Relaxed structures: I4/mmm Hf3Te2(001) on Fm-3m NaCl(100)

9 cells of Hf3Te2(001) on 8 of NaCl(100), with [100] along [001]; the film is strained by +0.6% and +0.6% in the plane and −0.2% along its normal. The learned potential PET-MAD placed the film on the substrate, for up to three pairs of terminations. DFT then relaxed up to 6 Å on each side of the interface, with the rest of the substrate held and the rest of the film rigid, and the same atoms of each slab alone.

The interface (56 Cl, 54 Hf, 56 Na and 36 Te atoms), relaxed in r2SCAN+rVV10:
202
Lattice="7.8509 7.8509 0 -7.8509 7.8509 0 0 0 50.4" pbc="T T F"
Cl -1.96 1.96 7.573
Cl -5.885 5.886 7.573
Cl -1.96 5.886 7.573
Cl 1.966 5.886 7.573
Cl -5.885 9.811 7.573
Cl -1.96 9.811 7.573
Cl 1.966 9.811 7.573
Cl -1.96 13.737 7.573
Na -3.922 3.925 7.679
Na 0.003 3.925 7.679
Na 0.003 7.85 7.679
Na 3.929 7.85 7.679
Na -7.848 7.85 7.679
Na -3.922 7.85 7.679
Na -3.922 11.775 7.679
Na 0.003 11.775 7.679
Na -1.952 1.968 10.386
Cl -3.923 3.925 10.418
Cl 0.002 3.925 10.418
Na -5.877 5.893 10.386
Na -1.952 5.893 10.386
Na 1.974 5.893 10.386
Cl -7.848 7.85 10.418
Cl -3.923 7.85 10.418
Cl 0.003 7.85 10.418
Cl 3.928 7.85 10.418
Na -5.877 9.819 10.386
Na -1.952 9.819 10.386
Na 1.974 9.819 10.386
Cl -3.923 11.776 10.418
Cl 0.003 11.776 10.418
Na -1.952 13.744 10.386
Na 0 0 13.185
Cl -1.963 1.963 13.185
Cl 1.963 1.963 13.185
Na -3.925 3.926 13.185
Na 0 3.926 13.185
Na 3.926 3.926 13.185
Cl -5.888 5.888 13.185
Cl -1.963 5.888 13.185
Cl 1.963 5.888 13.185
Cl 5.888 5.888 13.185
Na -3.925 7.851 13.185
Na 0 7.851 13.185
Na 3.925 7.851 13.185
Cl -1.963 9.814 13.185
Cl 1.963 9.814 13.185
Na 0 11.776 13.185
Cl 0 0 15.961
Na -1.963 1.963 15.961
Na 1.963 1.963 15.961
Cl -3.925 3.926 15.961
Cl 0 3.926 15.961
Cl 3.926 3.926 15.961
Na -5.888 5.888 15.961
Na -1.963 5.888 15.961
Na 1.963 5.888 15.961
Na 5.888 5.888 15.961
Cl -3.925 7.851 15.961
Cl 0 7.851 15.961
Cl 3.925 7.851 15.961
Na -1.963 9.814 15.961
Na 1.963 9.814 15.961
Cl 0 11.776 15.961
Na 0 0 18.736
Cl -1.963 1.963 18.736
Cl 1.963 1.963 18.736
Na -3.925 3.926 18.736
Na 0 3.926 18.736
Na 3.926 3.926 18.736
Cl -5.888 5.888 18.736
Cl -1.963 5.888 18.736
Cl 1.963 5.888 18.736
Cl 5.888 5.888 18.736
Na -3.925 7.851 18.736
Na 0 7.851 18.736
Na 3.925 7.851 18.736
Cl -1.963 9.814 18.736
Cl 1.963 9.814 18.736
Na 0 11.776 18.736
Na -1.961 1.964 21.527
Na 1.963 1.964 21.498
Cl -0.003 3.931 21.502
Cl 3.928 3.931 21.502
Na -5.888 5.891 21.522
Na -1.963 5.889 21.53
Na 1.963 5.887 21.534
Na 5.888 5.889 21.529
Cl -3.921 7.849 21.497
Cl 7.847 7.849 21.497
Cl 0.005 7.856 21.527
Cl 3.92 7.856 21.527
Na -1.965 9.815 21.529
Cl 0.004 11.772 21.523
Cl 3.921 11.772 21.522
Na 1.963 9.815 21.558
Na 0.001 0.002 24.244
Cl 1.962 1.961 24.242
Na -3.927 7.853 24.245
Cl -1.943 1.964 24.316
Na -3.924 3.929 24.278
Na 0 3.926 24.251
Na 3.925 3.926 24.252
Cl -5.889 5.909 24.303
Cl -1.967 5.89 24.32
Cl 1.962 5.87 24.334
Cl 5.892 5.891 24.319
Na -0.003 7.851 24.284
Na 3.928 7.851 24.283
Cl -1.983 9.815 24.32
Na -0.002 11.78 24.279
Cl 1.963 9.819 24.416
Te 1.986 2.113 27.798
Te -0.632 4.732 27.766
Te 4.604 4.731 27.767
Te -3.246 7.345 27.763
Te 1.986 7.348 27.778
Te 7.218 7.345 27.762
Te -0.63 9.963 27.78
Te 4.602 9.963 27.78
Te 1.986 12.58 27.783
Hf -0.632 2.113 29.076
Hf -3.248 4.73 29.072
Hf 1.986 4.73 29.076
Hf -5.865 7.346 29.075
Hf -0.631 7.347 29.071
Hf 4.603 7.347 29.071
Hf -3.247 9.964 29.076
Hf 1.986 9.963 29.082
Hf -0.631 12.581 29.072
Hf 1.986 2.113 30.805
Hf -0.63 4.729 30.797
Hf 4.603 4.729 30.797
Hf -3.248 7.347 30.796
Hf 1.986 7.347 30.8
Hf 7.22 7.347 30.796
Hf -0.631 9.964 30.801
Hf 4.603 9.964 30.801
Hf 1.986 12.58 30.801
Hf -0.631 2.113 32.527
Hf -3.248 4.73 32.527
Hf 1.986 4.73 32.527
Hf -5.865 7.347 32.527
Hf -0.631 7.347 32.527
Hf 4.603 7.347 32.527
Hf -3.248 9.964 32.527
Hf 1.986 9.964 32.527
Hf -0.631 12.581 32.527
Te 1.984 2.111 33.837
Te -0.633 4.728 33.837
Te 4.601 4.728 33.837
Te -3.25 7.345 33.837
Te 1.984 7.345 33.837
Te 7.218 7.345 33.837
Te -0.633 9.962 33.837
Te 4.601 9.962 33.837
Te 1.984 12.579 33.837
Te -0.632 2.111 36.928
Te -3.248 4.728 36.928
Te 1.986 4.728 36.928
Te -5.865 7.345 36.928
Te -0.631 7.345 36.928
Te 4.602 7.345 36.928
Te -3.248 9.962 36.928
Te 1.986 9.962 36.928
Te -0.632 12.579 36.928
Hf 1.988 2.112 38.238
Hf -0.629 4.729 38.238
Hf 4.606 4.729 38.238
Hf -3.245 7.346 38.238
Hf 1.989 7.346 38.238
Hf 7.222 7.346 38.238
Hf -0.628 9.963 38.238
Hf 4.606 9.963 38.238
Hf 1.988 12.58 38.238
Hf -0.629 2.11 39.929
Hf -3.246 4.727 39.929
Hf 1.988 4.727 39.929
Hf -5.863 7.344 39.929
Hf -0.629 7.344 39.929
Hf 4.605 7.344 39.929
Hf -3.246 9.961 39.929
Hf 1.988 9.961 39.929
Hf -0.629 12.578 39.929
Hf 1.987 2.11 41.606
Hf -0.63 4.727 41.606
Hf 4.604 4.727 41.606
Hf -3.247 7.344 41.606
Hf 1.987 7.344 41.606
Hf 7.221 7.344 41.606
Hf -0.63 9.961 41.606
Hf 4.604 9.961 41.606
Hf 1.987 12.578 41.606
Te -0.63 2.109 42.922
Te -3.247 4.726 42.922
Te 1.987 4.726 42.922
Te -5.864 7.343 42.922
Te -0.63 7.343 42.922
Te 4.604 7.343 42.922
Te -3.247 9.96 42.922
Te 1.987 9.96 42.922
Te -0.63 12.577 42.922

The strained slab of I4/mmm Hf3Te2(001) alone (54 Hf and 36 Te atoms), relaxed in r2SCAN+rVV10:
90
Lattice="7.8509 7.8509 0 -7.8509 7.8509 0 0 0 28.8" pbc="T T F"
Te 1.988 2.116 6.809
Te -0.629 4.733 6.809
Te 4.605 4.733 6.809
Te -3.246 7.35 6.809
Te 1.988 7.35 6.809
Te 7.222 7.35 6.809
Te -0.629 9.967 6.809
Te 4.605 9.966 6.809
Te 1.988 12.584 6.809
Hf -0.629 2.116 8.121
Hf -3.246 4.733 8.121
Hf 1.988 4.733 8.121
Hf -5.863 7.35 8.121
Hf -0.629 7.35 8.121
Hf 4.605 7.35 8.121
Hf -3.246 9.967 8.121
Hf 1.988 9.967 8.121
Hf -0.629 12.584 8.121
Hf 1.988 2.116 9.829
Hf -0.629 4.733 9.829
Hf 4.605 4.733 9.829
Hf -3.246 7.35 9.829
Hf 1.988 7.35 9.829
Hf 7.222 7.349 9.829
Hf -0.629 9.967 9.829
Hf 4.605 9.966 9.829
Hf 1.988 12.584 9.829
Hf -0.629 2.116 11.545
Hf -3.246 4.733 11.545
Hf 1.988 4.733 11.545
Hf -5.863 7.35 11.545
Hf -0.629 7.35 11.545
Hf 4.605 7.35 11.545
Hf -3.246 9.966 11.545
Hf 1.988 9.966 11.545
Hf -0.629 12.584 11.545
Te 1.986 2.114 12.854
Te -0.631 4.731 12.854
Te 4.603 4.731 12.854
Te -3.248 7.348 12.854
Te 1.986 7.348 12.854
Te 7.22 7.348 12.854
Te -0.631 9.965 12.854
Te 4.603 9.965 12.854
Te 1.986 12.582 12.854
Te -0.629 2.114 15.946
Te -3.246 4.731 15.946
Te 1.988 4.731 15.946
Te -5.863 7.348 15.946
Te -0.629 7.348 15.946
Te 4.605 7.348 15.946
Te -3.246 9.965 15.946
Te 1.988 9.965 15.946
Te -0.629 12.582 15.946
Hf 1.991 2.115 17.256
Hf -0.626 4.732 17.256
Hf 4.608 4.732 17.256
Hf -3.243 7.349 17.256
Hf 1.991 7.349 17.256
Hf 7.225 7.349 17.256
Hf -0.626 9.966 17.256
Hf 4.608 9.966 17.256
Hf 1.991 12.583 17.256
Hf -0.626 2.113 18.947
Hf -3.243 4.73 18.947
Hf 1.991 4.73 18.947
Hf -5.86 7.347 18.947
Hf -0.626 7.347 18.947
Hf 4.608 7.347 18.947
Hf -3.243 9.964 18.947
Hf 1.991 9.964 18.947
Hf -0.626 12.581 18.947
Hf 1.989 2.113 20.623
Hf -0.628 4.73 20.623
Hf 4.606 4.73 20.623
Hf -3.245 7.347 20.623
Hf 1.989 7.347 20.623
Hf 7.223 7.347 20.623
Hf -0.628 9.964 20.623
Hf 4.606 9.964 20.623
Hf 1.989 12.581 20.623
Te -0.627 2.112 21.939
Te -3.244 4.729 21.939
Te 1.989 4.729 21.939
Te -5.861 7.346 21.939
Te -0.627 7.346 21.939
Te 4.606 7.346 21.939
Te -3.244 9.963 21.939
Te 1.989 9.963 21.939
Te -0.627 12.58 21.939
